Relaxed crystal structures

Sr2Ti3O8 (C2/m), relaxed in r2SCAN:
{"group": "C2/m", "cell": {"a": 19.889, "b": 3.903, "c": 3.953, "beta": 91.36}, "sites": [["Sr", "4i", 0.4017, 0, 0.4715], ["Ti", "2a", 0, 0, 0], ["Ti", "4i", 0.1947, 0, 0.0653], ["O", "2b", 0, 0.5, 0], ["O", "2c", 0, 0, 0.5], ["O", "4i", 0.098, 0, 0.0026], ["O", "4i", 0.186, 0, 0.5054], ["O", "4i", 0.2958, 0, -0.0014]]}

Sr2Ti3O8 (Cmmm), relaxed in r2SCAN:
{"group": "Cmmm", "cell": {"a": 20.069, "b": 3.922, "c": 3.854}, "sites": [["Sr", "4h", 0.4012, 0, 0.5], ["Ti", "2a", 0, 0, 0], ["Ti", "4g", 0.1939, 0, 0], ["O", "2b", 0.5, 0, 0], ["O", "2d", 0, 0, 0.5], ["O", "4g", 0.0976, 0, 0], ["O", "4h", 0.1854, 0, 0.5], ["O", "4g", 0.2956, 0, 0]]}

Sr2Ti3O8 (Pmmn), relaxed in r2SCAN:
{"group": "Pmmn", "origin": 1, "cell": {"a": 19.784, "b": 3.89, "c": 4.027}, "sites": [["Sr", "4f", 0.4011, 0, 0.4335], ["Ti", "2a", 0, 0, 0.0652], ["Ti", "4f", 0.1946, 0, 0.0814], ["O", "2b", 0, 0.5, 0.0224], ["O", "2a", 0, 0, 0.5187], ["O", "4f", 0.0982, 0, 0.0177], ["O", "4f", 0.1858, 0, 0.5115], ["O", "4f", 0.2959, 0, -0.0068]]}
